Relaxed structures: amorphous SiO2/HfO2 with an oxide layer of 50% Tc and 50% Y

Each slab has the added oxide between SiO2 below and HfO2 above. Learned potentials melted, quenched and relaxed it. DFT then relaxed only its middle, for up to 12 steps.

A slab (Hf24O116Si24Tc4Y4), relaxed in r2SCAN:
172
Lattice="10.5 0 0 0 10.5 0 0 0 31" pbc="T T F"
O 1.109 0.936 5.338
O 3.78 10.468 5.259
O 9.047 0.356 5.548
O 6.567 9.819 5.518
O 8.426 7.992 5.676
Si 2.573 0.771 6.018
Si 8.095 9.594 6.05
Si 10.237 1.318 6.172
O 10.096 2.97 6.183
O 6.473 6.124 6.174
Si 5.128 10.182 6.183
O 3.135 2.263 6.357
O 8.878 5.301 6.422
Si 7.968 6.648 6.532
O 5.051 3.951 6.702
O 5.435 1.147 6.865
Si 9.962 4.317 7.145
O 4.681 8.892 7.068
Si 4.541 2.48 7.153
Si 5.628 5.337 7.325
O 0.673 5.413 7.424
O 2.347 10.496 7.454
O 10.433 0.871 7.727
O 8.275 9.634 7.662
O 2.32 7.533 7.843
O 4.578 6.407 7.933
O 7.896 7.128 8.101
Si 3.906 7.888 8.082
Si 0.96 6.769 8.318
O 10.276 7.886 8.306
O 6.603 4.826 8.524
Si 1.273 0.52 8.558
O 9.624 3.639 8.592
Si 8.754 8.41 8.614
O 4.354 2.448 8.759
O 1.831 1.925 9.169
Si 3.087 2.763 9.706
O 2.655 4.337 9.679
O 4.127 8.214 9.66
O 0.953 10.123 9.841
O 1.005 6.324 9.909
Si 9.376 3.781 10.144
Si 6.793 5.097 10.146
O 8.609 8.649 10.154
O 8.458 5.156 10.37
O 8.719 2.369 10.478
O 5.932 6.394 10.516
Si 1.571 4.984 10.678
Si 4.971 7.634 10.942
O 0.253 4.076 10.953
O 3.385 2.515 11.266
O 6.46 3.985 11.309
Y 9.74 7.344 11.334
O 5.958 8.77 11.429
Si 0.792 10.207 11.496
O 7.441 0.341 11.692
Si 8.619 1.411 11.794
O 10.068 0.711 11.941
O 4.832 0.525 11.982
O 0.628 8.723 11.99
O 2.166 0.347 12.076
O 2.089 5.418 12.114
O 3.966 7.209 12.156
Si 3.456 1.246 12.271
Si 6.138 10.105 12.309
Si 6.981 3.636 12.849
O 8.154 2.511 12.904
O 8.64 7.147 13.035
Si 3.117 6.21 13.118
O 5.673 3.039 13.616
O 4.263 5.07 13.603
O 7.563 4.887 13.653
O 3.401 1.868 13.811
O 6.183 9.785 13.852
Si 8.323 6.205 14.256
O 2.347 6.661 14.42
Tc 4.035 3.459 14.483
O 0.643 9.791 14.736
O 2.447 3.985 14.97
O 9.844 1.649 15.144
O 9.598 5.91 15.255
O 7.351 6.893 15.367
O 3.305 9.673 15.382
Tc 10.052 0.087 15.733
Y 6.298 8.764 15.651
O 8.54 9.716 15.665
O 4.708 3.361 16.037
Y 1.251 5.729 16.119
O 3.126 1.462 16.887
Tc 3.734 10.269 16.89
O 5.443 0.031 16.996
O 4.522 8.106 17.03
Hf 8.496 6.219 17.143
O 7.091 4.881 17.186
O 0.283 0.204 17.343
O 3.195 5.08 17.522
O 10.1 4.997 17.558
O 7.181 8.033 17.641
O 1.618 7.168 17.757
O 9.602 7.977 17.97
O 8.224 0.126 18.086
Hf 3.401 3.129 18.097
Hf 3.662 6.892 18.316
O 2.854 9.731 18.285
O 1.422 3.157 18.465
Tc 8.12 9.081 18.703
Hf 6.735 4.471 19.051
O 5.1 3.266 19.162
Y 1.25 0.905 19.305
Hf 10.322 4.034 19.287
O 8.158 6.061 19.308
O 8.392 3.337 19.358
O 5.144 6.018 19.495
Hf 0.708 7.715 19.473
O 3.213 1.819 19.738
O 2.748 7.606 20.002
O 6.929 9.306 20.005
O 9.387 8.991 20.059
O 10.28 2.078 20.246
O 0.138 5.899 20.18
O 1.344 9.541 20.575
O 6.617 1.76 20.873
Hf 4.741 2.199 21.071
O 6.917 4.667 21.159
Hf 8.514 2.258 21.262
Hf 8.622 5.868 21.3
Hf 5.354 5.895 21.528
Hf 2.997 9.098 21.599
O 7.011 7.199 21.696
Hf 8.076 9.01 21.736
O 4.028 0.289 21.843
O 4.396 4.022 21.904
O 9.342 4.032 21.907
O 8.858 0.383 22.002
O 4.199 7.54 22.045
O 9.475 7.587 22.036
O 0.457 2.207 23.63
O 5.71 2.207 23.636
O 0.461 5.703 23.628
O 5.71 5.708 23.637
O 0.459 9.204 23.63
O 5.713 9.204 23.634
O 3.185 2.209 23.832
O 8.431 2.208 23.824
O 3.183 5.71 23.831
O 8.433 5.71 23.823
O 3.182 9.211 23.832
O 8.434 9.208 23.824
Hf 4.299 0.46 24.123
Hf 9.548 0.46 24.112
Hf 4.299 3.961 24.121
Hf 9.547 3.959 24.11
Hf 4.297 7.462 24.122
Hf 9.549 7.459 24.111
Hf 1.712 2.208 25.216
Hf 6.964 2.206 25.218
Hf 1.711 5.707 25.217
Hf 6.966 5.709 25.218
Hf 1.709 9.208 25.218
Hf 6.967 9.205 25.218
O 0.418 0.458 25.585
O 2.858 0.459 25.647
O 5.672 0.458 25.593
O 8.114 0.457 25.639
O 0.418 3.959 25.584
O 2.859 3.959 25.644
O 5.671 3.961 25.593
O 8.112 3.959 25.637
O 0.417 7.459 25.585
O 2.857 7.459 25.645
O 5.671 7.463 25.592
O 8.114 7.457 25.641

A slab (Hf24O116Si24Tc4Y4), relaxed in r2SCAN:
172
Lattice="10.5 0 0 0 10.5 0 0 0 31" pbc="T T F"
O 0.8 4.905 5.285
O 2.121 7.28 5.269
O 0.813 2.128 5.63
O 10.127 7.461 5.64
O 3.674 9.359 5.574
O 4.831 1.484 5.678
O 3.021 3.514 5.746
Si 0.868 6.426 5.853
O 6.137 9.443 5.909
Si 1.425 3.586 6.033
O 0.05 10.174 6.043
Si 3.241 7.932 6.241
Si 4.831 10.38 6.152
Si 4.372 2.923 6.434
O 5.405 4.219 6.419
O 4.287 6.705 6.425
Si 9.913 8.779 6.593
O 6.742 6.724 6.661
Si 0.687 0.964 6.78
O 8.355 8.876 6.823
Si 6.857 8.357 6.905
Si 5.452 5.758 7.032
O 2.126 0.716 7.523
O 1.055 6.288 7.471
O 1.073 3.748 7.609
O 4.603 10.493 7.745
O 2.691 8.242 7.758
O 10.264 1.556 8.004
O 4.023 2.496 7.977
O 0.096 8.623 8.056
Si 3.498 0.993 8.375
Si 1.317 7.613 8.361
O 6.269 8.581 8.391
O 5.309 5.519 8.639
Si 0.381 2.865 8.763
O 9.8 3.828 9.438
O 7.537 4.868 9.691
O 1.397 2.502 9.926
O 1.44 7.209 9.898
O 3.373 0.854 9.963
Si 6.088 5.454 10.024
Si 6.553 8.436 10.002
Si 9.008 4.871 10.326
O 9.547 6.409 10.367
O 8.118 8.596 10.404
O 6.139 6.972 10.551
Si 2.5 1.878 10.889
O 3.44 8.301 10.907
O 5.73 9.41 11.027
O 5.439 4.554 11.172
O 3.07 5.613 11.235
Si 2.414 7.079 11.166
Si 9.052 7.647 11.328
O 3.428 3.015 11.516
O 8.988 4.371 11.877
Si 4.003 4.469 11.913
Si 4.474 8.96 11.945
O 10.132 8.622 12.03
O 1.787 1.076 12.068
O 8.347 6.832 12.578
O 1.716 7.305 12.611
O 3.899 10.192 12.788
Si 8.604 5.326 13.116
O 4.591 7.664 13.059
Si 2.506 0.379 13.349
Si 0.661 8.384 13.285
O 4.121 4.547 13.508
O 1.466 9.708 13.743
O 7.215 4.802 13.855
O 6.436 9.371 13.929
O 9.565 5.064 14.389
O 2.905 1.434 14.471
O 6.014 1.566 14.62
O 0.039 7.74 14.59
Tc 4.075 7.262 14.769
Y 4.278 2.962 14.942
Tc 6.668 0.024 15.139
O 2.695 6.267 15.211
O 8.315 0.158 15.374
O 3.712 8.761 15.42
O 8.548 2.838 15.602
Tc 7.791 4.311 15.57
O 5.414 6.696 15.602
Y 0.429 6.113 15.833
O 6.167 4.054 16.037
O 5.837 10.004 16.601
O 8.526 5.421 16.699
O 3.647 3.231 17.099
O 0.76 4.368 17.553
O 10.435 6.902 17.748
O 7.683 8.031 17.661
O 6.106 2.373 18.048
O 7.957 0.281 18.287
Si 4.73 3.031 18.348
O 8.46 3.44 18.409
Hf 2.011 3.141 18.487
Hf 6.616 9.368 18.531
Hf 9.646 4.915 18.678
O 0.987 1.578 18.798
Hf 9.267 8.121 18.809
O 4.665 4.665 18.923
Hf 7.715 1.87 19.316
O 3.81 2.062 19.283
O 9.054 6.481 19.879
O 5.115 9.358 19.88
O 10.284 9.366 20.07
O 2.32 4.048 20.201
O 7.756 8.859 20.159
Hf 0.631 0.646 20.491
O 9.877 4.223 20.546
O 2.449 10.213 20.495
O 9.259 1.526 20.629
Tc 4.82 5.392 20.615
O 6.037 6.569 20.607
Hf 4.258 0.494 20.741
O 6.196 1.343 20.67
O 3.503 6.534 20.816
O 6.082 4.039 20.87
Hf 9.575 5.943 21.817
Y 6.34 8.622 21.897
O 0.957 2.101 21.951
O 0.427 7.426 21.971
Y 2.303 8.553 21.991
Hf 9.417 8.974 22.035
O 4.001 2.066 22.115
Hf 2.377 3.474 22.093
Hf 9.486 2.955 22.178
Hf 6.009 2.672 22.302
O 8.231 7.366 22.304
O 4.26 4.74 22.361
O 4.366 9.791 22.445
O 0.675 10.021 22.522
O 0.754 4.694 22.629
O 8.207 4.665 22.583
O 7.833 9.993 22.646
O 7.799 2.115 22.684
O 2.587 3.522 24.21
O 6.084 3.524 24.212
O 9.585 3.518 24.214
O 2.586 8.77 24.226
O 6.084 8.771 24.226
O 9.585 8.768 24.225
O 2.586 0.796 24.414
O 6.089 0.796 24.416
O 9.586 0.791 24.419
O 2.585 6.048 24.411
O 6.091 6.048 24.416
O 9.588 6.046 24.412
Hf 0.836 4.934 24.696
Hf 4.337 4.936 24.696
Hf 7.838 4.934 24.7
Hf 0.838 10.182 24.71
Hf 4.336 10.184 24.71
Hf 7.835 10.182 24.712
Hf 2.587 2.273 25.796
Hf 6.087 2.272 25.797
Hf 9.587 2.268 25.798
Hf 2.587 7.515 25.805
Hf 6.088 7.517 25.807
Hf 9.588 7.514 25.805
O 0.837 1.124 26.228
O 4.337 1.125 26.227
O 7.837 1.123 26.232
O 0.839 3.563 26.167
O 4.333 3.564 26.167
O 7.833 3.561 26.169
O 0.836 6.368 26.227
O 4.337 6.369 26.226
O 7.842 6.368 26.23
O 0.837 8.809 26.181
O 4.335 8.81 26.181
O 7.832 8.808 26.183

A slab (Hf24O116Si24Tc4Y4), relaxed in r2SCAN:
172
Lattice="10.5 0 0 0 10.5 0 0 0 31" pbc="T T F"
O 8.537 1.519 5.441
O 7.318 6.586 5.543
O 7.627 9.33 5.477
O 8.149 4.062 5.715
O 9.685 7.836 5.673
O 0.241 3.421 5.783
O 1.026 5.926 5.947
Si 9.214 2.897 6.1
O 5.529 4.662 6.088
Si 8.112 7.9 6.107
Si 7.677 0.293 6.171
O 2.837 4.144 6.335
Si 7.079 5.138 6.277
Si 0.442 7.311 6.525
O 6.146 0.677 6.605
Si 1.261 4.443 6.584
O 1.574 8.473 6.791
Si 4.309 4.074 7.013
O 4.557 2.524 7.325
O 8.451 0.153 7.589
O 9.367 2.627 7.698
O 7.882 7.853 7.728
Si 5.653 1.527 7.924
O 7.405 5.312 7.869
O 10.353 6.924 7.976
O 3.285 7.091 8.089
O 0.984 4.418 8.204
Si 2.449 8.462 8.175
O 4.376 4.827 8.448
Si 8.473 1.536 8.458
O 7.002 2.208 8.527
O 3.362 9.729 8.523
Si 7.291 6.694 8.717
O 5.745 7.101 8.865
Si 4.351 6.326 9.024
O 5.222 0.689 9.228
Si 0.104 7.593 9.485
O 1.496 8.403 9.463
Si 0.645 4.662 9.75
O 9.03 0.96 9.879
Si 3.996 10.383 9.852
O 9.643 8.761 10.113
O 7.8 6.582 10.234
O 0.374 6.202 10.273
O 9.811 3.918 10.359
O 2.918 0.9 10.477
O 1.933 4.031 10.505
O 3.784 6.227 10.495
Si 9.579 10.263 10.841
O 4.457 9.348 11.04
O 0.523 0.285 11.384
Si 1.993 0.784 11.795
Si 7.384 6.404 11.821
Si 9.551 4.172 11.95
Si 4.172 6.035 12.034
Si 2.002 3.859 12.114
O 5.824 5.901 12.071
O 8.613 10.084 12.127
O 8.496 5.339 12.301
O 2.05 2.264 12.486
O 8.807 2.872 12.591
O 0.529 4.383 12.63
O 3.308 4.745 12.605
Si 3.907 9.015 12.559
O 3.616 7.414 12.685
O 7.596 7.751 12.655
O 2.681 10.125 12.751
Si 8.449 8.988 13.337
O 6.494 2.369 13.781
O 4.795 9.27 13.881
Si 8.063 2.845 14.012
O 9.87 8.6 13.962
O 3.852 1.547 14.46
O 7.463 9.516 14.521
O 1.853 8.803 14.853
O 8.926 1.872 15.01
O 8.168 4.158 14.976
Tc 5.289 2.253 15.179
O 0.359 4.48 15.287
O 6.1 6.473 15.444
O 4.654 3.791 15.544
Hf 5.943 8.348 15.481
Hf 3.382 10.146 15.46
Tc 0.348 8.455 15.749
O 10.238 6.903 15.866
O 5.376 0.516 15.968
Tc 9.842 3.414 16.044
O 9.823 9.847 16.237
Y 7.747 0.358 16.414
O 0.437 2.199 16.492
O 6.576 2.493 16.467
O 4.221 8.66 16.531
Y 6.59 4.891 16.741
O 2.567 0.51 16.895
O 7.062 8.827 17.11
O 1.202 8.532 17.304
O 9.223 4.101 17.482
O 2.304 3.996 17.642
Y 0.608 0.407 17.939
O 8.803 1.153 18.03
O 4.81 4.804 18.23
O 7.744 5.999 18.169
Y 3.418 8.522 18.775
Tc 3.165 4.643 18.904
O 2.837 6.347 18.853
Hf 7.372 7.874 18.9
O 1.343 2.107 19.308
O 5.518 7.411 19.289
O 2.06 10.094 19.434
O 10.223 6.341 19.488
O 4.589 10.273 19.542
O 4.097 3.01 19.738
O 10.045 10.035 19.691
Hf 8.763 5.024 19.797
O 9.334 3.033 19.924
Hf 8.638 0.991 19.998
Hf 3.105 1.216 20.028
O 7.412 9.647 19.994
O 2.016 4.489 20.419
O 6.874 4.456 20.465
O 7.741 6.823 20.669
O 6.885 1.511 20.842
O 2.059 8.058 20.84
Hf 0.564 2.875 21.047
Hf 0.734 6.601 21.137
Hf 5.8 10.135 21.097
Hf 5.614 3.098 21.151
Hf 5.857 6.45 21.16
Hf 0.862 9.774 21.161
O 1.904 1.177 21.576
O 10.035 4.793 21.614
O 9.863 1.212 21.653
O 4.548 1.26 21.652
O 4.643 4.875 21.657
O 10.121 8.194 21.709
O 5.015 8.278 21.656
O 0.649 3.003 23.301
O 5.896 3.007 23.28
O 0.647 6.507 23.304
O 5.894 6.512 23.283
O 0.648 10.009 23.302
O 5.894 10.018 23.279
O 3.367 3.01 23.484
O 8.621 3.004 23.488
O 3.365 6.511 23.48
O 8.622 6.508 23.491
O 3.365 10.011 23.482
O 8.621 10.007 23.486
Hf 4.484 1.261 23.763
Hf 9.739 1.256 23.783
Hf 4.483 4.761 23.764
Hf 9.736 4.756 23.786
Hf 4.482 8.262 23.762
Hf 9.737 8.259 23.785
Hf 1.903 3.007 24.883
Hf 7.144 3.006 24.869
Hf 1.903 6.508 24.883
Hf 7.144 6.509 24.87
Hf 1.903 10.008 24.884
Hf 7.144 10.009 24.868
O 5.852 1.265 25.24
O 5.851 4.763 25.237
O 5.852 8.268 25.233
O 0.608 1.26 25.26
O 3.052 1.257 25.3
O 8.294 1.255 25.302
O 0.606 4.758 25.26
O 3.05 4.76 25.298
O 8.29 4.755 25.301
O 0.608 8.26 25.26
O 3.052 8.258 25.299
O 8.292 8.259 25.303

A slab (Hf24O116Si24Tc4Y4), relaxed in r2SCAN:
172
Lattice="10.5 0 0 0 10.5 0 0 0 31" pbc="T T F"
O 0.289 7.352 5.376
O 8.168 8.371 5.375
O 7.539 0.433 5.534
O 5.524 9.154 5.506
O 8.546 5.795 5.584
O 2.95 8.216 5.581
O 7.878 3.098 5.91
Si 9.219 7.242 5.909
Si 7.068 9.426 5.976
O 3.415 0.221 6.236
Si 4.06 9.236 6.235
O 9.895 1.526 6.303
O 10.325 4.081 6.281
Si 1.636 7.568 6.302
Si 8.265 1.59 6.411
O 1.94 2.366 6.429
Si 8.732 4.411 6.402
Si 0.412 2.685 6.846
O 2.099 6.208 7.075
Si 2.875 1.327 7.28
O 9.375 7.399 7.526
O 1.203 8.597 7.492
O 7.112 9.356 7.608
O 4.313 8.902 7.787
O 4.19 2.051 7.926
O 8.316 4.594 7.946
O 7.849 1.303 7.99
O 9.588 9.929 8.24
Si 10.303 8.498 8.29
O 6.39 6.818 8.419
O 1.874 0.763 8.47
O 0.317 2.795 8.475
O 5.764 4.244 8.475
O 3.12 4.274 8.5
Si 2.657 5.803 8.55
Si 8.041 10.284 8.575
Si 6.989 5.274 8.718
Si 4.426 3.384 8.829
Si 5.064 7.805 8.783
O 3.954 6.67 9.005
Si 0.975 1.64 9.477
O 1.407 6.006 9.544
O 0.029 8.488 9.942
O 5.227 8.712 10.112
O 7.619 10.047 10.071
O 7.517 5.255 10.245
O 10.492 0.684 10.345
O 4.514 2.977 10.396
O 2.052 2.151 10.56
Si 1.06 5.919 11.119
Si 0.037 9.718 11.081
O 4.222 0.552 11.28
Si 3.512 2.022 11.251
O 9.937 5.874 11.266
Si 8.344 6.077 11.347
O 7.825 7.596 11.271
Si 7.728 9.203 11.455
Si 4.869 9.553 11.469
O 1.839 4.607 11.701
O 1.707 7.112 11.943
O 9.19 9.633 12.017
O 1.322 9.619 12.056
O 6.345 9.602 12.218
O 3.8 8.7 12.296
O 3.191 2.67 12.728
Si 2.247 8.424 12.729
O 7.834 5.425 12.776
O 0.047 3.812 13.195
O 7.487 2.625 13.403
Tc 1.718 3.709 13.387
Tc 7.557 4.164 14.05
O 8.942 7.504 14.226
O 2.253 5.004 14.346
O 2.215 8.191 14.292
O 1.529 2.454 14.718
O 6.085 4.492 14.786
O 8.773 4.239 15.249
Tc 8.621 8.365 15.637
O 6.969 8.856 15.735
O 9.56 9.772 15.708
Y 3.046 7.044 15.918
Si 1.048 2.111 16.264
O 5.335 0.352 16.419
O 5.304 7.082 16.441
O 10.006 1.749 16.503
O 2.095 0.963 16.663
O 1.201 6.462 17.007
O 1.186 3.505 17.1
O 9.027 7.482 17.097
O 3.426 8.734 17.248
O 7.358 1.963 17.258
O 3.644 5.29 17.447
O 4.767 2.72 17.54
Hf 5.485 8.873 17.461
Y 9.124 3.682 17.553
O 7.27 4.79 17.59
Tc 5.79 1.397 17.752
Hf 5.618 5.689 17.882
Y 9.109 0.294 18.134
O 0.586 9.389 18.21
Hf 2.438 10.329 18.166
Hf 1.881 4.959 18.26
O 6.971 10.088 18.334
Hf 0.212 7.445 18.497
O 4.526 10.455 18.708
O 10.268 5.163 18.922
O 5.893 7.448 18.97
O 9.301 2.189 19.111
O 1.931 6.88 19.447
O 2.185 1.235 19.513
O 5.996 1.859 19.657
O 5.412 5 19.92
O 2.716 4.186 19.991
O 9.375 7.314 20.014
O 9.261 10.371 20.328
Y 5.581 10.3 20.715
Si 4.045 4.702 20.753
Hf 9.642 5.163 20.92
O 4.238 8.485 21.02
Hf 9.452 1.877 21.085
O 0.281 3.486 21.097
O 8.126 3.642 21.108
Hf 6 7.168 21.07
Hf 2.338 2.18 21.208
O 7.142 8.757 21.248
Hf 2.335 7.663 21.279
O 0.825 8.844 21.306
Hf 6.338 2.85 21.358
Hf 9.299 8.725 21.393
O 3.987 0.927 21.732
O 7.433 1.165 21.746
O 4.334 3.434 21.671
O 3.953 6.06 21.655
O 7.622 6.11 21.71
O 0.712 1.08 21.796
O 0.662 6.144 21.777
O 2.361 2.215 23.362
O 5.858 2.212 23.36
O 9.361 2.21 23.36
O 2.354 7.463 23.356
O 5.86 7.461 23.358
O 9.363 7.46 23.358
O 9.36 4.932 23.547
O 9.36 10.184 23.549
O 2.359 4.937 23.551
O 5.861 4.935 23.552
O 2.361 10.189 23.553
O 5.86 10.185 23.55
Hf 0.611 0.805 23.843
Hf 4.111 0.806 23.844
Hf 7.611 0.803 23.842
Hf 0.609 6.054 23.84
Hf 4.11 6.053 23.839
Hf 7.612 6.052 23.84
Hf 2.36 3.469 24.944
Hf 5.86 3.467 24.943
Hf 9.36 3.468 24.942
Hf 2.358 8.717 24.94
Hf 5.859 8.718 24.94
Hf 9.36 8.717 24.941
O 0.61 2.177 25.316
O 4.111 2.178 25.317
O 7.61 2.176 25.312
O 0.61 7.426 25.314
O 4.106 7.427 25.307
O 7.612 7.426 25.31
O 0.608 4.619 25.369
O 4.109 4.619 25.369
O 7.612 4.618 25.37
O 0.609 9.868 25.37
O 4.11 9.868 25.369
O 7.609 9.867 25.369

A slab (Hf24O116Si24Tc4Y4), relaxed in r2SCAN:
172
Lattice="10.5 0 0 0 10.5 0 0 0 31" pbc="T T F"
O 8.62 4.161 5.246
O 5.714 4.137 5.439
O 0.747 5.16 5.404
O 2.702 7.331 5.532
O 5.277 7.773 5.718
O 3.892 2.138 5.866
Si 7.195 4.681 5.917
O 7.341 6.293 5.855
O 3.81 9.864 6.043
Si 10.064 4.243 6.066
Si 2.022 5.938 6.121
O 3.202 4.806 6.154
Si 4.367 3.67 6.289
Si 3.845 8.242 6.286
O 0.061 2.708 6.415
O 7.486 8.92 6.504
Si 6.628 7.547 6.572
O 9.301 0.423 6.684
Si 3.911 0.792 6.824
Si 8.727 9.537 7.335
O 9.757 8.275 7.418
Si 9.943 1.676 7.539
O 7.202 4.192 7.454
O 9.688 4.899 7.517
O 1.394 6.51 7.503
O 2.667 0.768 7.835
O 5.21 1.019 7.82
O 4.679 3.568 7.878
O 3.847 7.892 7.89
O 6.277 7.185 8.139
Si 0.535 7.675 8.224
Si 8.517 4.153 8.374
O 8.979 2.593 8.491
O 1.433 8.998 8.468
O 0.371 0.977 8.67
Si 5.148 2.332 8.807
O 8.257 10.079 8.786
Si 1.675 0.043 8.872
Si 4.896 7.31 8.996
O 6.544 2.585 9.594
O 0.065 7.049 9.65
O 8.19 4.991 9.676
O 4.409 5.907 9.661
O 4.054 2.22 9.987
O 4.95 8.384 10.209
O 2.223 0.096 10.39
Si 8.366 9.952 10.398
O 1.949 5.473 10.603
O 7.675 8.535 10.851
Si 3.503 5.601 10.988
Si 0.596 6.291 10.993
O 9.843 9.87 11.005
O 7.641 0.742 11.105
Si 7.041 2.235 11.107
Si 8.43 4.919 11.258
Si 4.217 2.64 11.541
O 9.996 5.19 11.512
O 8.037 3.391 11.683
O 3.963 4.229 11.722
Si 4.558 8.248 11.784
O 7.494 6.062 11.934
Si 2.626 0.203 11.953
O 3.718 6.87 11.986
O 5.719 2.284 12.053
O 0.865 7.295 12.199
Si 7.408 7.678 12.229
O 3.196 1.69 12.335
O 3.79 9.583 12.259
O 5.892 8.063 12.678
Y 10.373 8.987 12.916
O 1.431 10.472 12.973
O 8.439 8.099 13.355
O 10.382 9.493 15.159
O 2.839 4.968 15.33
O 2.336 0.168 15.485
O 6.95 3.273 15.533
O 6.914 8.529 15.49
O 5.056 1.101 15.669
O 8.974 6.846 16.016
Si 0.938 10.014 16.151
Tc 3.943 0.047 16.307
O 4.338 8.856 16.523
Tc 7.937 7.977 16.674
Tc 2.972 4.474 16.91
O 9.238 2.783 17.005
Tc 7.516 2.956 17.056
O 4.306 3.478 17.073
O 0.465 0.592 17.317
O 1.391 8.843 17.264
O 1.533 3.552 17.367
O 8.655 9.415 17.501
O 6.871 1.476 17.723
O 3.163 5.902 17.948
O 6.943 7.211 17.927
O 3.557 0.446 18.03
O 7.164 4.259 18.131
Y 3.214 8.283 18.433
Hf 0.252 2.264 18.505
Hf 10.343 9.347 18.698
O 10.106 7.338 18.812
O 9.714 0.777 19.492
Y 6.688 0.33 19.636
O 9.822 3.755 19.617
Y 6.617 5.881 19.687
O 1.748 1.915 19.826
O 4.744 7.128 19.8
O 1.783 9.613 19.885
O 4.865 9.611 19.885
O 4.955 4.468 20.038
O 1.941 7.099 19.967
O 1.776 4.573 20.12
Hf 0.11 5.894 20.056
O 5.142 1.67 20.209
O 8.748 9.183 20.236
Hf 3.336 0.65 20.316
Hf 3.394 5.732 20.51
O 8.63 5.852 20.7
O 7.731 1.95 20.958
Hf 9.126 0.521 21.431
Hf 8.789 3.678 21.458
Hf 5.041 8.376 21.54
Hf 1.57 3.126 21.57
Hf 5.11 3.182 21.554
O 6.682 7.232 21.559
Hf 1.7 8.428 21.604
O 0.036 7.232 21.664
Hf 8.572 7.853 21.712
O 3.3 2.011 21.827
O 10.28 2.1 21.845
O 6.874 4.295 21.991
O 3.431 7.227 21.99
O 3.401 9.823 22.005
O 7.146 9.884 22.015
O 3.469 4.473 22.107
O 0.052 4.607 22.084
O 0.058 9.783 22.14
O 1.718 3.326 23.704
O 5.217 3.332 23.702
O 8.725 3.326 23.704
O 1.722 8.575 23.712
O 5.221 8.58 23.71
O 8.73 8.575 23.713
O 1.717 0.604 23.907
O 5.219 0.605 23.901
O 8.722 0.602 23.906
O 1.72 5.854 23.905
O 5.221 5.858 23.897
O 8.722 5.855 23.902
Hf 3.471 4.744 24.186
Hf 6.97 4.745 24.185
Hf 10.471 4.741 24.19
Hf 3.468 9.992 24.194
Hf 6.969 9.993 24.194
Hf 10.471 9.99 24.198
Hf 1.718 2.081 25.292
Hf 5.218 2.081 25.286
Hf 8.72 2.079 25.29
Hf 1.721 7.327 25.296
Hf 5.223 7.328 25.292
Hf 8.724 7.326 25.295
O 3.469 0.935 25.716
O 6.967 0.935 25.714
O 10.468 0.933 25.72
O 3.468 3.376 25.66
O 6.967 3.375 25.656
O 10.469 3.375 25.666
O 3.474 6.181 25.714
O 6.971 6.182 25.713
O 10.47 6.18 25.718
O 3.47 8.624 25.668
O 6.972 8.624 25.666
O 10.474 8.622 25.675
